Relaxed structures: Fm-3m NbC(100) on F-43m AlSb(110)

8 cells of NbC(100) on 3 of AlSb(110), with [011] along [001]; the film is strained by +3.3% and −2.6% in the plane and +0.1% along its normal. The learned potential PET-MAD placed the film on the substrate, for up to three pairs of terminations. DFT then relaxed up to 6 Å on each side of the interface, with the rest of the substrate held and the rest of the film rigid, and the same atoms of each slab alone.

The interface (33 Al, 48 C, 48 Nb and 33 Sb atoms), relaxed in r2SCAN+rVV10:
162
Lattice="0 6.1652 0 -13.0783 0 0 0 0 50.4" pbc="T T F"
Sb -10.903 1.735 7.41
Sb -6.543 1.735 7.41
Sb -2.184 1.735 7.41
Al -8.726 0.486 8.22
Al -4.366 0.486 8.22
Al -0.007 0.486 8.22
Al -10.896 3.056 9.738
Al -6.537 3.056 9.738
Al -2.177 3.056 9.738
Sb -13.076 4.606 9.877
Sb -8.717 4.606 9.877
Sb -4.357 4.606 9.877
Al -8.72 0.02 12.036
Al -4.36 0.02 12.036
Al -0.001 0.02 12.036
Sb -10.897 1.57 11.991
Sb -6.538 1.57 11.991
Sb -2.178 1.57 11.991
Al -10.899 3.083 14.193
Al -6.539 3.083 14.193
Al -2.18 3.083 14.193
Sb -8.719 4.624 14.193
Sb -4.359 4.624 14.193
Sb 0 4.624 14.193
Al -8.719 0 16.373
Al -4.359 0 16.373
Al 0 0 16.373
Sb -10.899 1.541 16.373
Sb -6.539 1.541 16.373
Sb -2.18 1.541 16.373
Al -10.899 3.083 18.553
Al -6.539 3.083 18.553
Al -2.18 3.083 18.553
Sb -8.719 4.624 18.553
Sb -4.359 4.624 18.553
Sb 0 4.624 18.553
Al -8.719 0 20.733
Al -4.359 0 20.733
Al 0 0 20.733
Sb -10.899 1.541 20.733
Sb -6.539 1.541 20.733
Sb -2.18 1.541 20.733
Al -10.899 3.083 22.912
Al -6.539 3.083 22.912
Al -2.18 3.083 22.912
Sb -8.719 4.624 22.912
Sb -4.359 4.624 22.912
Sb 0 4.624 22.912
Sb -10.86 1.478 24.996
Sb -2.221 1.477 24.996
Al -0.001 0.026 25.08
Sb -6.54 1.564 25.123
Al -8.665 6.119 25.153
Al -4.415 6.119 25.154
Al -10.927 3.185 26.993
Al -2.155 3.185 26.993
Sb -0.002 4.654 27.246
Al -6.54 3.013 27.396
Sb -8.711 4.567 27.383
Sb -4.371 4.567 27.384
Sb -11.066 1.574 28.995
Sb -2.018 1.574 28.995
Sb -6.542 1.095 29.263
Al -0.003 6.16 29.496
Al -9.126 6.14 29.555
Al -3.959 6.14 29.555
C -0.003 5.903 31.531
C -9.751 5.911 31.57
C -3.334 5.912 31.571
C -9.787 2.861 31.808
C -6.543 2.881 31.8
C -3.299 2.862 31.808
C -0.003 2.863 31.785
Nb -11.42 1.346 31.866
Nb -8.118 1.323 31.937
Nb -4.968 1.322 31.937
Nb -1.667 1.347 31.866
Nb -11.411 4.367 31.899
Nb -1.673 4.368 31.899
C -6.543 5.891 31.875
Nb -8.137 4.358 31.961
Nb -4.947 4.358 31.961
C -11.447 1.31 34.014
C -8.177 1.306 34.05
C -4.908 1.306 34.05
C -1.639 1.31 34.014
Nb -0.003 2.811 34.03
C -11.447 4.396 33.974
C -8.18 4.396 34.029
C -4.905 4.395 34.029
C -1.639 4.396 33.974
Nb -9.818 5.966 34.017
Nb -3.269 5.966 34.017
Nb -0.004 5.968 33.996
Nb -9.819 2.819 34.064
Nb -6.543 2.833 34.106
Nb -3.267 2.819 34.064
Nb -6.543 5.963 34.086
Nb -11.448 1.312 36.223
Nb -1.638 1.312 36.223
Nb -11.451 4.394 36.219
Nb -1.634 4.394 36.219
C -0.004 5.931 36.246
Nb -8.193 1.311 36.251
Nb -4.893 1.311 36.251
C -9.819 2.856 36.288
C -6.543 2.86 36.3
C -3.267 2.856 36.288
C -0.004 2.863 36.273
Nb -8.179 4.388 36.26
Nb -4.906 4.388 36.261
C -9.817 5.936 36.258
C -6.543 5.927 36.301
C -3.269 5.936 36.258
C -11.447 1.312 38.498
C -8.178 1.312 38.498
C -4.908 1.312 38.498
C -1.638 1.312 38.498
Nb -9.812 2.854 38.498
Nb -6.543 2.854 38.498
Nb -3.273 2.854 38.498
Nb -0.004 2.854 38.498
C -11.447 4.395 38.498
C -8.178 4.395 38.498
C -4.908 4.395 38.498
C -1.638 4.395 38.498
Nb -9.812 5.936 38.498
Nb -6.543 5.936 38.498
Nb -3.273 5.936 38.498
Nb -0.004 5.936 38.498
Nb -11.445 1.313 40.695
Nb -8.175 1.313 40.695
Nb -4.906 1.313 40.695
Nb -1.636 1.313 40.695
Nb -11.445 4.395 40.695
Nb -8.175 4.395 40.695
Nb -4.906 4.395 40.695
Nb -1.636 4.395 40.695
C -9.81 2.853 40.753
C -6.54 2.853 40.753
C -3.271 2.853 40.753
C -0.001 2.853 40.753
C -9.81 5.936 40.753
C -6.54 5.936 40.753
C -3.271 5.936 40.753
C -0.001 5.936 40.753
Nb -9.809 2.856 42.814
Nb -6.539 2.856 42.814
Nb -3.27 2.856 42.814
Nb 0 2.856 42.814
Nb -9.809 5.939 42.814
Nb -6.539 5.939 42.814
Nb -3.27 5.939 42.814
Nb 0 5.939 42.814
C -11.444 1.313 43.024
C -8.174 1.313 43.024
C -4.905 1.313 43.024
C -1.635 1.313 43.024
C -11.444 4.396 43.024
C -8.174 4.396 43.024
C -4.905 4.396 43.024
C -1.635 4.396 43.024

The strained slab of Fm-3m NbC(100) alone (48 C and 48 Nb atoms), relaxed in r2SCAN+rVV10:
96
Lattice="0 6.1652 0 -13.0783 0 0 0 0 25.6" pbc="T T F"
C -9.812 2.87 7.176
C -6.543 2.871 7.176
C -3.273 2.87 7.176
C -0.003 2.87 7.176
C -9.812 5.953 7.176
C -6.543 5.953 7.176
C -3.273 5.953 7.176
C -0.003 5.953 7.176
Nb -11.447 1.33 7.356
Nb -8.178 1.329 7.356
Nb -4.908 1.329 7.356
Nb -1.638 1.329 7.356
Nb -11.447 4.412 7.356
Nb -8.177 4.412 7.356
Nb -4.908 4.412 7.356
Nb -1.638 4.412 7.356
C -11.447 1.329 9.423
C -8.178 1.329 9.423
C -4.908 1.329 9.423
C -1.638 1.329 9.423
C -11.447 4.412 9.423
C -8.177 4.412 9.423
C -4.908 4.412 9.423
C -1.638 4.412 9.423
Nb -9.812 2.87 9.489
Nb -6.542 2.871 9.489
Nb -3.273 2.87 9.489
Nb -0.003 2.871 9.489
Nb -9.812 5.953 9.489
Nb -6.542 5.953 9.489
Nb -3.273 5.953 9.489
Nb -0.003 5.953 9.489
Nb -11.445 1.329 11.661
Nb -8.178 1.329 11.661
Nb -4.906 1.329 11.661
Nb -1.639 1.329 11.661
C -9.812 2.87 11.712
C -6.542 2.871 11.712
C -3.273 2.87 11.712
C -0.003 2.871 11.712
Nb -11.448 4.412 11.661
Nb -8.176 4.412 11.661
Nb -4.909 4.412 11.661
Nb -1.637 4.412 11.661
C -9.812 5.954 11.712
C -6.542 5.952 11.712
C -3.273 5.954 11.712
C -0.003 5.952 11.712
C -11.447 1.329 13.924
C -8.177 1.329 13.924
C -4.908 1.329 13.924
C -1.638 1.329 13.924
Nb -9.812 2.87 13.924
Nb -6.542 2.87 13.924
Nb -3.273 2.87 13.924
Nb -0.003 2.87 13.924
C -11.447 4.412 13.924
C -8.177 4.412 13.924
C -4.908 4.412 13.924
C -1.638 4.412 13.924
Nb -9.812 5.953 13.924
Nb -6.542 5.953 13.924
Nb -3.273 5.953 13.924
Nb -0.003 5.953 13.924
Nb -11.445 1.329 16.121
Nb -8.175 1.329 16.121
Nb -4.906 1.329 16.121
Nb -1.636 1.329 16.121
Nb -11.445 4.412 16.121
Nb -8.175 4.412 16.121
Nb -4.906 4.412 16.121
Nb -1.636 4.412 16.121
C -9.81 2.87 16.179
C -6.54 2.87 16.179
C -3.271 2.87 16.179
C -0.001 2.87 16.179
C -9.81 5.953 16.179
C -6.54 5.953 16.179
C -3.271 5.953 16.179
C -0.001 5.953 16.179
Nb -9.809 2.873 18.24
Nb -6.539 2.873 18.24
Nb -3.269 2.873 18.24
Nb 0 2.873 18.24
Nb -9.809 5.956 18.24
Nb -6.539 5.956 18.24
Nb -3.269 5.956 18.24
Nb 0 5.956 18.24
C -11.444 1.33 18.45
C -8.174 1.33 18.45
C -4.904 1.33 18.45
C -1.635 1.33 18.45
C -11.444 4.413 18.45
C -8.174 4.413 18.45
C -4.904 4.413 18.45
C -1.635 4.413 18.45
